Relaxed structures from a DFT study of these cases:
- the reaction In(acac)2* + F* + Hacac(g) → In(acac)3* + HF(g) at a top In atom (originally bonded to 3 O and 3 F) on fluorinated bixbyite In2O3(111), with 3.4 F per nm²
- the reaction In* + 3 F* → In vacancy + InF3(g) at a top In atom (originally bonded to 3 O and 3 F) on fluorinated bixbyite In2O3(111), with 3.4 F per nm²
- the reaction In(acac)3* → In vacancy + In(acac)3(g) at a top In atom (originally bonded to 3 O and 3 F) on fluorinated bixbyite In2O3(111), with 3.4 F per nm²
- a top In atom (originally bonded to 3 O and 3 F) carrying 3 acac (the surface has 3 F fewer) on fluorinated bixbyite In2O3(111), with 3.4 F per nm²
- a top In atom (originally bonded to 3 O and 3 F) carrying 2 acac (the surface has 2 F fewer) on fluorinated bixbyite In2O3(111), with 3.4 F per nm²
- the reaction In* + 3 F* + 3 Sn(acac)2(g) → In vacancy + In(acac)3(g) + 3 SnF(acac)(g) at a top In atom (originally bonded to 3 O and 3 F) on fluorinated bixbyite In2O3(111), with 3.4 F per nm²
- the reaction In(acac)2* + F* + Sn(acac)2(g) → In(acac)3* + SnF(acac)(g) at a top In atom (originally bonded to 3 O and 3 F) on fluorinated bixbyite In2O3(111), with 3.4 F per nm²
- the reaction In* + 3 F* + 3 Hacac(g) → In vacancy + In(acac)3(g) + 3 HF(g) at a top In atom (originally bonded to 3 O and 3 F) on fluorinated bixbyite In2O3(111), with 3.4 F per nm²

They can include metastable forms and reference structures, such as a clean host or a free molecule. Learned potentials proposed many of the starting structures, and made any amorphous part.

A slab (C15F9H21In48O72), relaxed in r2SCAN+rVV10 with the first 43 atoms held:
165
Lattice="14.3236 0 0 -7.1618 12.4046 0 0 0 27.5" pbc="T T F"
F 4.151 0.143 6.001
F 12.12 3.526 6
F 5.206 8.733 6
F -0.077 6.39 6.285
F 1.662 9.144 6.285
F -1.592 9.274 6.285
O 3.451 6.006 6.653
O -3.689 6.41 6.653
O 0.23 12.391 6.653
O 8.844 3.03 6.839
O 5.36 3.228 6.839
O 7.274 6.145 6.839
O 10.521 0.148 6.889
O 2.026 3.216 6.889
O 8.93 9.039 6.889
In -1.907 5.341 7.19
In 3.485 8.084 7.189
In -1.586 11.382 7.19
In 3.672 1.929 7.34
In 7.034 1.99 7.258
In 10.812 2.217 7.339
In 9.079 5.097 7.258
In 5.366 5.315 7.258
In 6.993 8.256 7.339
In -0.003 8.269 7.433
In 1.715 5.209 7.535
In -3.512 8.311 7.535
In 1.789 11.287 7.535
In 0.351 2.24 7.654
In -5.401 10.977 7.653
In 5.042 11.591 7.654
O 1.878 0.639 7.798
O 12.827 1.309 7.797
O 6.772 10.455 7.797
O -0.246 4.362 8.107
O 3.502 10.012 8.106
O -3.265 10.432 8.107
O 5.278 0.785 8.201
O 11.001 4.179 8.202
O 5.2 7.438 8.201
O -1.668 7.31 8.318
O 1.661 7.307 8.317
O -0.001 10.191 8.318
O 7.335 2.219 9.336
O 5.46 4.91 9.316
O 8.706 5.182 9.335
O 3.479 2.338 9.54
O 7.443 8.214 9.55
O 10.557 1.834 9.578
O 1.951 4.878 9.706
O -3.914 8.278 9.705
O 0.312 2.073 9.816
O -5.56 11.133 9.833
O 1.973 11.631 9.751
O 5.243 11.648 9.849
In 12.596 1.368 10.143
In 2.032 0.863 10.201
In 5.383 1.302 10.185
In 10.465 4.038 10.191
In 5.62 7.047 10.171
In 6.883 10.206 10.231
In 0.023 4.187 10.327
In -3.585 10.32 10.321
In 7.157 4.096 10.355
In 3.561 10.328 10.356
In 8.775 1.182 10.531
In 3.828 4.2 10.47
In 1.811 6.91 10.455
In 8.895 6.974 10.462
In -2.083 7.382 10.469
In 0.275 10.475 10.475
O -1.916 3.497 10.828
O -0.299 6.292 10.822
O -1.587 9.539 10.8
O 1.877 9.008 10.877
O 5.113 8.997 10.88
O -3.233 12.342 10.91
O 6.878 0.087 11.077
O 10.786 5.91 11.128
O 3.835 6.396 11.064
O 5.596 3.031 11.4
O 8.88 3.244 11.409
O 6.99 5.974 11.386
O 12.721 1.165 12.248
O 1.751 1.045 12.278
O 7.114 10.286 12.332
O 3.322 4.105 12.509
O 8.973 7.45 12.475
O -3.9 10.173 12.513
O 0.245 3.963 12.586
O 3.735 10.717 12.634
O 9.093 0.72 12.671
O 1.632 6.736 12.678
O -1.997 7.636 12.736
O 0.391 10.339 12.815
In -1.748 3.195 12.943
In -0.36 6.196 13.05
In 5.352 9.294 13.01
In -1.765 9.668 12.996
In 1.884 8.889 13.08
In -3.743 12.346 13.062
In 7.109 0.086 13.182
In 11.11 0.324 13.171
In 3.647 6.087 13.193
In 10.611 6.362 13.316
In 1.893 2.814 13.35
In 8.657 9.299 13.4
In 8.934 2.946 13.489
In 5.203 3.166 13.47
In 7.299 6.245 13.454
O -2.028 5.125 13.775
O 3.716 8.134 13.777
O -1.855 11.609 13.77
O 7.027 2.116 13.924
O 8.958 5.023 13.924
O 5.478 5.219 13.934
O 3.727 1.824 14.042
O 10.888 2.334 13.97
O 6.833 8.186 14.07
F -5.453 11.463 14.276
F 0.213 8.055 14.363
F -4.261 8.11 14.677
O 2.279 4.375 14.946
H 2.703 11.233 14.963
O 0.263 2.14 15.075
O 5.369 11.988 15.054
H 11.944 2.739 15.64
In -6.828 12.346 15.587
C 1.488 4.844 15.815
C 4.672 11.144 15.789
C -0.285 3.025 15.884
H 1.388 6.961 15.861
C 3.213 11.478 15.905
O 7.473 10.236 16.025
H 10.256 0.144 16.089
C 0.266 4.258 16.206
O 2.219 0.485 16.399
C 12.695 2.705 16.446
C 1.868 6.157 16.434
H 2.949 6.291 16.379
C 6.493 9.542 16.41
C 5.147 9.999 16.381
H 3.913 2.4 16.465
H 6.047 7.474 16.704
H 7.785 7.891 16.734
H 2.724 10.912 16.696
H 12.66 1.693 16.848
H -0.327 4.852 16.888
H 4.413 9.365 16.86
C 6.785 8.211 17.019
H -1.917 3.419 17.214
C 2.434 1.238 17.397
C 3.78 1.888 17.423
H 4.548 1.112 17.454
H 1.527 6.237 17.466
O 14.008 0.165 17.628
H 6.734 8.308 18.109
H 3.907 2.571 18.26
C 1.513 1.461 18.438
C 0.244 0.892 18.524
H 1.83 2.094 19.255
H 12.833 1.688 19.459
C -0.595 1.131 19.745
H 13.391 0.17 20.138
H -0.063 1.678 20.52

A slab (C15F9H21In48O72), relaxed in r2SCAN+rVV10 with the first 43 atoms held:
165
Lattice="14.3236 0 0 -7.1618 12.4046 0 0 0 27.5" pbc="T T F"
F 4.151 0.143 6.001
F 12.12 3.526 6
F 5.206 8.733 6
F -0.077 6.39 6.285
F 1.662 9.144 6.285
F -1.592 9.274 6.285
O 3.451 6.006 6.653
O -3.689 6.41 6.653
O 0.23 12.391 6.653
O 8.844 3.03 6.839
O 5.36 3.228 6.839
O 7.274 6.145 6.839
O 10.521 0.148 6.889
O 2.026 3.216 6.889
O 8.93 9.039 6.889
In -1.907 5.341 7.19
In 3.485 8.084 7.189
In -1.586 11.382 7.19
In 3.672 1.929 7.34
In 7.034 1.99 7.258
In 10.812 2.217 7.339
In 9.079 5.097 7.258
In 5.366 5.315 7.258
In 6.993 8.256 7.339
In -0.003 8.269 7.433
In 1.715 5.209 7.535
In -3.512 8.311 7.535
In 1.789 11.287 7.535
In 0.351 2.24 7.654
In -5.401 10.977 7.653
In 5.042 11.591 7.654
O 1.878 0.639 7.798
O 12.827 1.309 7.797
O 6.772 10.455 7.797
O -0.246 4.362 8.107
O 3.502 10.012 8.106
O -3.265 10.432 8.107
O 5.278 0.785 8.201
O 11.001 4.179 8.202
O 5.2 7.438 8.201
O -1.668 7.31 8.318
O 1.661 7.307 8.317
O -0.001 10.191 8.318
O 7.334 2.22 9.336
O 5.46 4.911 9.316
O 8.706 5.183 9.335
O 3.479 2.338 9.541
O 7.443 8.214 9.549
O 10.557 1.835 9.579
O 1.951 4.878 9.706
O -3.914 8.278 9.705
O 0.312 2.073 9.816
O -5.56 11.133 9.833
O 1.972 11.632 9.75
O 5.243 11.649 9.849
In 12.596 1.367 10.143
In 2.032 0.863 10.201
In 5.383 1.302 10.185
In 10.465 4.038 10.191
In 5.619 7.047 10.171
In 6.883 10.207 10.229
In 0.023 4.187 10.326
In -3.585 10.321 10.321
In 7.157 4.097 10.355
In 3.56 10.328 10.356
In 8.774 1.183 10.531
In 3.828 4.2 10.47
In 1.81 6.91 10.454
In 8.895 6.974 10.462
In -2.083 7.381 10.469
In 0.274 10.476 10.475
O -1.916 3.497 10.829
O -0.299 6.292 10.822
O -1.587 9.539 10.8
O 1.876 9.008 10.877
O 5.112 8.997 10.879
O -3.234 12.342 10.91
O 6.877 0.088 11.077
O 10.787 5.91 11.128
O 3.834 6.396 11.064
O 5.595 3.032 11.4
O 8.879 3.245 11.409
O 6.989 5.974 11.386
O 12.72 1.165 12.249
O 1.75 1.044 12.279
O 7.114 10.286 12.33
O 3.322 4.106 12.51
O 8.973 7.45 12.474
O -3.9 10.172 12.512
O 0.245 3.963 12.586
O 3.734 10.719 12.632
O 9.091 0.722 12.672
O 1.631 6.737 12.679
O -1.997 7.636 12.736
O 0.391 10.341 12.814
In -1.747 3.195 12.943
In -0.361 6.196 13.048
In 5.351 9.295 13.009
In -1.763 9.669 12.996
In 1.883 8.89 13.08
In -3.744 12.346 13.062
In 7.107 0.089 13.183
In 11.109 0.326 13.172
In 3.647 6.09 13.192
In 1.892 2.814 13.35
In 10.611 6.363 13.315
In 8.657 9.299 13.399
In 8.933 2.948 13.489
In 5.202 3.169 13.469
In 7.299 6.246 13.454
O -2.028 5.125 13.776
O 3.715 8.137 13.777
O -1.855 11.609 13.771
O 7.026 2.119 13.926
O 8.957 5.024 13.925
O 5.477 5.222 13.934
O 3.727 1.825 14.043
O 10.887 2.336 13.97
O 6.832 8.187 14.069
F -5.457 11.458 14.272
F 0.211 8.06 14.363
F -4.261 8.111 14.676
O 2.274 4.373 14.949
H 2.699 11.222 14.949
O 0.257 2.137 15.071
O 5.362 11.986 15.051
In -6.833 12.344 15.581
H 11.934 2.812 15.658
C 1.48 4.843 15.814
C 4.664 11.14 15.783
C -0.289 3.02 15.886
H 1.363 6.959 15.858
C 3.205 11.469 15.893
O 7.467 10.235 16.026
H 10.243 0.136 16.075
C 0.261 4.253 16.207
O 2.218 0.475 16.389
H 3.964 2.317 16.433
C 12.692 2.701 16.45
C 1.854 6.16 16.429
H 2.933 6.304 16.367
C 6.486 9.539 16.407
C 5.14 9.994 16.375
H 6.046 7.468 16.688
H 7.782 7.892 16.74
H 2.714 10.904 16.682
H 12.629 1.666 16.783
H 4.405 9.358 16.849
H -0.334 4.846 16.889
C 6.777 8.207 17.014
H -1.887 3.37 17.268
C 2.438 1.233 17.383
C 3.794 1.86 17.412
H 4.546 1.072 17.509
H 1.517 6.238 17.462
O 14.009 0.172 17.623
H 6.712 8.301 18.104
H 3.912 2.581 18.218
C 1.516 1.473 18.418
C 0.246 0.906 18.511
H 1.835 2.112 19.23
H 12.796 1.614 19.447
C -0.585 1.144 19.738
H 13.485 0.18 20.185
H -0.08 1.764 20.474

A slab (C15F9H21In48O72), relaxed in r2SCAN+rVV10 with the first 43 atoms held:
165
Lattice="14.3236 0 0 -7.1618 12.4046 0 0 0 27.5" pbc="T T F"
F 4.151 0.143 6.001
F 12.12 3.526 6
F 5.206 8.733 6
F -0.077 6.39 6.285
F 1.662 9.144 6.285
F -1.592 9.274 6.285
O 3.451 6.006 6.653
O -3.689 6.41 6.653
O 0.23 12.391 6.653
O 8.844 3.03 6.839
O 5.36 3.228 6.839
O 7.274 6.145 6.839
O 10.521 0.148 6.889
O 2.026 3.216 6.889
O 8.93 9.039 6.889
In -1.907 5.341 7.19
In 3.485 8.084 7.189
In -1.586 11.382 7.19
In 3.672 1.929 7.34
In 7.034 1.99 7.258
In 10.812 2.217 7.339
In 9.079 5.097 7.258
In 5.366 5.315 7.258
In 6.993 8.256 7.339
In -0.003 8.269 7.433
In 1.715 5.209 7.535
In -3.512 8.311 7.535
In 1.789 11.287 7.535
In 0.351 2.24 7.654
In -5.401 10.977 7.653
In 5.042 11.591 7.654
O 1.878 0.639 7.798
O 12.827 1.309 7.797
O 6.772 10.455 7.797
O -0.246 4.362 8.107
O 3.502 10.012 8.106
O -3.265 10.432 8.107
O 5.278 0.785 8.201
O 11.001 4.179 8.202
O 5.2 7.438 8.201
O -1.668 7.31 8.318
O 1.661 7.307 8.317
O -0.001 10.191 8.318
O 7.335 2.218 9.336
O 5.463 4.911 9.315
O 8.711 5.183 9.336
O 3.478 2.339 9.543
O 10.558 1.832 9.579
O 7.446 8.217 9.554
O 1.952 4.878 9.705
O -3.913 8.275 9.705
O 0.311 2.072 9.815
O -5.561 11.132 9.834
O 1.97 11.632 9.75
O 5.243 11.647 9.85
In 12.597 1.366 10.148
In 2.029 0.864 10.197
In 5.384 1.306 10.183
In 10.471 4.035 10.194
In 5.625 7.048 10.17
In 6.885 10.21 10.239
In 0.02 4.187 10.326
In -3.585 10.317 10.318
In 7.161 4.096 10.353
In 3.559 10.325 10.354
In 8.773 1.182 10.53
In 3.829 4.203 10.47
In 1.811 6.91 10.452
In 8.898 6.973 10.466
In -2.082 7.382 10.469
In 0.273 10.476 10.476
O -1.916 3.487 10.843
O -0.3 6.294 10.817
O -1.587 9.537 10.801
O 1.875 9.009 10.876
O 5.119 9 10.88
O -3.235 12.342 10.902
O 6.871 0.087 11.081
O 10.791 5.91 11.129
O 3.838 6.401 11.061
O 5.599 3.036 11.397
O 8.881 3.244 11.41
O 6.996 5.974 11.384
O 1.734 1.034 12.278
O 12.728 1.146 12.253
O 7.114 10.301 12.351
O 3.324 4.113 12.511
O 8.982 7.45 12.481
O -3.897 10.168 12.505
O 0.255 3.968 12.566
O 3.724 10.709 12.626
O 9.086 0.717 12.669
O 1.633 6.74 12.67
O -1.992 7.632 12.743
O 0.385 10.34 12.815
In -1.724 3.176 12.965
In -0.354 6.19 13.042
In 5.348 9.292 13.007
In -1.765 9.666 12.997
In -3.736 12.346 13.041
In 1.882 8.89 13.081
In 7.102 0.087 13.186
In 11.1 0.32 13.16
In 3.65 6.094 13.188
In 1.898 2.81 13.337
In 10.62 6.355 13.316
In 8.658 9.3 13.407
In 8.942 2.943 13.49
In 5.21 3.171 13.468
In 7.305 6.236 13.45
O -2.016 5.117 13.778
O 3.714 8.136 13.78
O -1.858 11.601 13.795
O 7.033 2.116 13.928
O 8.965 5.02 13.925
O 5.48 5.221 13.934
O 3.743 1.817 14.001
O 10.892 2.324 13.969
O 6.825 8.173 14.052
F -5.395 11.479 14.286
F 0.23 8.053 14.373
F -4.265 8.125 14.686
O 2.205 4.363 14.931
O 0.105 2.162 14.955
H 2.674 11.217 14.956
O 5.311 11.981 15.021
In -6.891 12.397 15.452
H 11.905 2.51 15.744
C 1.445 4.784 15.846
C 4.647 11.115 15.761
C -0.354 2.981 15.888
H 1.35 6.896 15.921
O 7.463 10.254 15.876
C 3.187 11.419 15.907
H 10.216 0.074 16.142
O 2.078 0.781 16.255
C 0.245 4.168 16.272
C 6.517 9.546 16.32
C 5.162 9.976 16.334
H 2.909 6.221 16.428
C 12.673 2.614 16.524
C 1.829 6.085 16.487
H -2.619 12.294 16.461
H 7.861 7.936 16.646
H 6.133 7.478 16.699
H 2.712 10.807 16.671
H 4.454 9.325 16.83
H 12.758 1.655 17.04
H -0.301 4.721 17.023
C 6.865 8.242 16.958
H 4.407 1.495 17.124
H 12.356 3.37 17.238
C 2.649 0.326 17.294
C 4.14 0.453 17.309
H 1.491 6.152 17.52
O 14.061 0.034 17.554
H 6.855 8.374 18.047
H 4.584 0.105 18.24
C -5.206 12.161 18.377
C -6.596 12.084 18.466
H -4.627 11.803 19.217
H 6.406 10.758 19.472
C 7.091 11.571 19.725
H 6.486 12.366 20.167
H 7.821 11.225 20.454

A slab (C15F9H21In48O72), relaxed in r2SCAN+rVV10 with the first 43 atoms held:
165
Lattice="14.3236 0 0 -7.1618 12.4046 0 0 0 27.5" pbc="T T F"
F 4.151 0.143 6.001
F 12.12 3.526 6
F 5.206 8.733 6
F -0.077 6.39 6.285
F 1.662 9.144 6.285
F -1.592 9.274 6.285
O 3.451 6.006 6.653
O -3.689 6.41 6.653
O 0.23 12.391 6.653
O 8.844 3.03 6.839
O 5.36 3.228 6.839
O 7.274 6.145 6.839
O 10.521 0.148 6.889
O 2.026 3.216 6.889
O 8.93 9.039 6.889
In -1.907 5.341 7.19
In 3.485 8.084 7.189
In -1.586 11.382 7.19
In 3.672 1.929 7.34
In 7.034 1.99 7.258
In 10.812 2.217 7.339
In 9.079 5.097 7.258
In 5.366 5.315 7.258
In 6.993 8.256 7.339
In -0.003 8.269 7.433
In 1.715 5.209 7.535
In -3.512 8.311 7.535
In 1.789 11.287 7.535
In 0.351 2.24 7.654
In -5.401 10.977 7.653
In 5.042 11.591 7.654
O 1.878 0.639 7.798
O 12.827 1.309 7.797
O 6.772 10.455 7.797
O -0.246 4.362 8.107
O 3.502 10.012 8.106
O -3.265 10.432 8.107
O 5.278 0.785 8.201
O 11.001 4.179 8.202
O 5.2 7.438 8.201
O -1.668 7.31 8.318
O 1.661 7.307 8.317
O -0.001 10.191 8.318
O 7.336 2.218 9.337
O 5.464 4.911 9.316
O 8.709 5.182 9.336
O 3.481 2.34 9.539
O 10.558 1.833 9.58
O 7.444 8.216 9.553
O 1.951 4.877 9.706
O -3.914 8.276 9.705
O 0.31 2.074 9.814
O -5.561 11.132 9.833
O 1.971 11.631 9.75
O 5.244 11.648 9.851
In 12.597 1.367 10.148
In 2.032 0.865 10.193
In 5.385 1.305 10.184
In 10.468 4.037 10.193
In 5.622 7.047 10.171
In 6.885 10.208 10.237
In 0.021 4.187 10.327
In -3.586 10.318 10.319
In 7.16 4.095 10.356
In 3.559 10.326 10.354
In 8.775 1.181 10.532
In 3.83 4.202 10.468
In 1.811 6.909 10.453
In 8.896 6.973 10.467
In -2.083 7.381 10.469
In 0.274 10.475 10.476
O -1.917 3.492 10.839
O -0.301 6.293 10.819
O -1.588 9.537 10.801
O 1.875 9.009 10.875
O 5.117 8.999 10.88
O -3.232 12.34 10.901
O 6.875 0.086 11.08
O 10.788 5.91 11.13
O 3.837 6.399 11.063
O 5.599 3.032 11.401
O 8.882 3.243 11.412
O 6.994 5.974 11.385
O 1.744 1.045 12.266
O 12.725 1.155 12.254
O 7.113 10.295 12.347
O 3.325 4.107 12.505
O 8.978 7.452 12.481
O -3.901 10.172 12.51
O 0.247 3.966 12.577
O 3.726 10.71 12.626
O 9.09 0.717 12.671
O 1.631 6.738 12.671
O -1.996 7.635 12.743
O 0.387 10.338 12.816
In -1.738 3.186 12.958
In -0.358 6.193 13.045
In 5.347 9.29 13.008
In -1.768 9.669 12.996
In -3.738 12.351 13.044
In 1.882 8.888 13.079
In 7.105 0.086 13.185
In 11.106 0.318 13.166
In 3.646 6.087 13.192
In 1.896 2.813 13.339
In 10.614 6.359 13.317
In 8.657 9.303 13.408
In 8.94 2.942 13.493
In 5.204 3.164 13.473
In 7.301 6.237 13.452
O -2.023 5.122 13.78
O 3.713 8.132 13.779
O -1.858 11.605 13.786
O 7.031 2.114 13.928
O 8.962 5.021 13.926
O 5.478 5.217 13.933
O 3.73 1.818 14.021
O 10.892 2.323 13.976
O 6.826 8.176 14.059
F -5.412 11.508 14.277
F 0.226 8.049 14.372
F -4.268 8.125 14.688
O 2.245 4.396 14.918
O 0.207 2.149 15.007
H 2.7 11.207 14.95
O 5.337 11.966 15.022
In -6.87 12.386 15.508
H 11.974 2.475 15.709
C 1.483 4.822 15.829
C 4.674 11.094 15.756
C -0.294 3 15.888
H 1.381 6.934 15.895
O 7.498 10.244 15.906
C 3.212 11.395 15.904
H 10.242 0.046 16.158
C 0.282 4.206 16.249
C 6.546 9.527 16.325
C 5.188 9.951 16.322
O 2.111 0.63 16.402
H 2.941 6.264 16.41
C 12.718 2.643 16.501
C 1.86 6.127 16.465
H 7.879 7.905 16.63
H 6.147 7.464 16.733
H 2.736 10.772 16.659
H 4.477 9.293 16.805
H -2.637 12.188 16.837
H -0.287 4.773 16.973
C 6.893 8.224 16.964
H 12.806 1.72 17.078
H -1.963 3.437 17.152
C 2.571 0.231 17.514
H 4.349 1.379 17.522
H 1.517 6.197 17.497
O 13.959 0.032 17.572
C 4.058 0.335 17.657
H 6.917 8.368 18.051
C -6.776 12.105 18.557
C -5.383 12.148 18.57
H -2.744 12.373 18.616
H 6.152 10.823 19.518
H -4.879 11.828 19.471
C 6.804 11.659 19.783
H 13.316 0.065 20.12
H 7.467 11.365 20.593

A slab (C15F9H21In48O72), relaxed in r2SCAN+rVV10 with the first 43 atoms held:
165
Lattice="14.3236 0 0 -7.1618 12.4046 0 0 0 27.5" pbc="T T F"
F 4.151 0.143 6.001
F 12.12 3.526 6
F 5.206 8.733 6
F -0.077 6.39 6.285
F 1.662 9.144 6.285
F -1.592 9.274 6.285
O 3.451 6.006 6.653
O -3.689 6.41 6.653
O 0.23 12.391 6.653
O 8.844 3.03 6.839
O 5.36 3.228 6.839
O 7.274 6.145 6.839
O 10.521 0.148 6.889
O 2.026 3.216 6.889
O 8.93 9.039 6.889
In -1.907 5.341 7.19
In 3.485 8.084 7.189
In -1.586 11.382 7.19
In 3.672 1.929 7.34
In 7.034 1.99 7.258
In 10.812 2.217 7.339
In 9.079 5.097 7.258
In 5.366 5.315 7.258
In 6.993 8.256 7.339
In -0.003 8.269 7.433
In 1.715 5.209 7.535
In -3.512 8.311 7.535
In 1.789 11.287 7.535
In 0.351 2.24 7.654
In -5.401 10.977 7.653
In 5.042 11.591 7.654
O 1.878 0.639 7.798
O 12.827 1.309 7.797
O 6.772 10.455 7.797
O -0.246 4.362 8.107
O 3.502 10.012 8.106
O -3.265 10.432 8.107
O 5.278 0.785 8.201
O 11.001 4.179 8.202
O 5.2 7.438 8.201
O -1.668 7.31 8.318
O 1.661 7.307 8.317
O -0.001 10.191 8.318
O 7.304 2.283 9.316
O 5.458 4.941 9.324
O 8.712 5.225 9.321
O 10.55 1.824 9.549
O 3.456 2.357 9.571
O 7.473 8.233 9.568
O 1.954 4.865 9.708
O -3.889 8.276 9.725
O 1.943 11.656 9.703
O 0.303 2.019 9.843
O -5.571 11.12 9.842
O 5.241 11.658 9.838
In 12.563 1.341 10.146
In 6.866 10.217 10.149
In 2.035 0.838 10.155
In 5.376 1.356 10.177
In 10.477 4.013 10.181
In 5.638 7.062 10.176
In 7.165 4.151 10.348
In 3.517 10.322 10.304
In 0.006 4.167 10.352
In -3.549 10.293 10.365
In 8.734 1.207 10.456
In 3.821 4.24 10.508
In 1.774 6.906 10.459
In 8.935 6.988 10.502
In -2.02 7.395 10.513
In 0.232 10.508 10.484
O -0.293 6.227 10.833
O 1.86 9.011 10.785
O -1.934 3.362 10.902
O 5.172 9.044 10.859
O -1.597 9.532 10.901
O -3.272 12.373 10.867
O 6.838 0.141 11.042
O 10.807 5.885 11.062
O 3.855 6.421 11.064
O 5.569 3.105 11.389
O 8.87 3.308 11.374
O 7.063 6.044 11.388
O 1.622 0.868 12.368
O 12.714 0.939 12.363
O 7.057 10.555 12.365
O 9.064 0.84 12.512
O 0.276 3.841 12.517
O -4.015 10.249 12.52
O 3.614 10.683 12.47
O 3.298 4.167 12.595
O 1.651 6.836 12.626
O 9.122 7.467 12.585
O -1.952 7.522 12.73
O 0.471 10.453 12.689
In -1.696 3.097 13.036
In 1.927 8.99 13.005
In 5.25 9.367 12.977
In -3.573 12.28 12.994
In 7.182 0.115 13.179
In -0.279 6.158 13.229
In 3.635 6.18 13.192
In 10.703 6.18 13.195
In 10.871 0.215 13.322
In -1.549 9.541 13.282
In 7.148 12.401 13.348
In 1.903 2.808 13.37
In 8.947 2.95 13.448
In 8.618 9.34 13.376
In 5.224 3.214 13.468
In 7.329 6.271 13.465
O -1.753 11.62 13.733
O 3.752 1.768 13.84
O -2.025 5 13.757
O 3.712 8.199 13.803
O 6.785 8.261 13.839
O 7.032 2.168 13.899
O 10.889 2.28 13.937
O 8.973 5.021 13.901
O 5.489 5.277 13.899
F 0.218 8.419 14.231
O 0.071 1.9 14.637
O -5.724 11.249 14.693
O 5.231 11.513 14.661
O 2.274 11.999 14.904
F 0.552 5.763 15.034
F -2.373 9.109 15.086
O 9.266 8.414 15.229
O 2.319 3.731 15.276
H 2.638 1.021 15.686
H 11.96 1.783 15.744
C -0.303 2.345 15.839
H 6.529 9.437 15.763
C 4.952 10.864 15.769
C 2.436 11.201 15.873
C -5.078 11.363 15.851
H 0.774 9.887 15.969
C 1.553 4.018 16.228
C -4.476 8.934 16.214
C 3.689 10.714 16.319
C 2.196 0.334 16.416
C 12.809 1.711 16.434
C 6.103 10.191 16.438
C 0.335 3.335 16.531
C -4.509 10.324 16.535
H 13.002 0.652 16.621
C 1.192 10.72 16.552
H 6.893 10.914 16.648
H 0.441 11.511 16.56
H 1.21 0.719 16.68
H -3.641 7.046 16.732
H 2.827 5.626 16.787
C 2.038 5.021 17.227
C -3.82 8.015 17.195
H 3.648 10.079 17.193
H 2.815 0.337 17.311
H 12.542 2.185 17.375
H -0.152 3.649 17.445
H 5.804 9.706 17.364
H -3.965 10.6 17.427
H 1.217 5.66 17.546
H -2.877 8.438 17.535
H 1.379 10.359 17.562
H 2.434 4.494 18.101
H -4.479 7.883 18.059
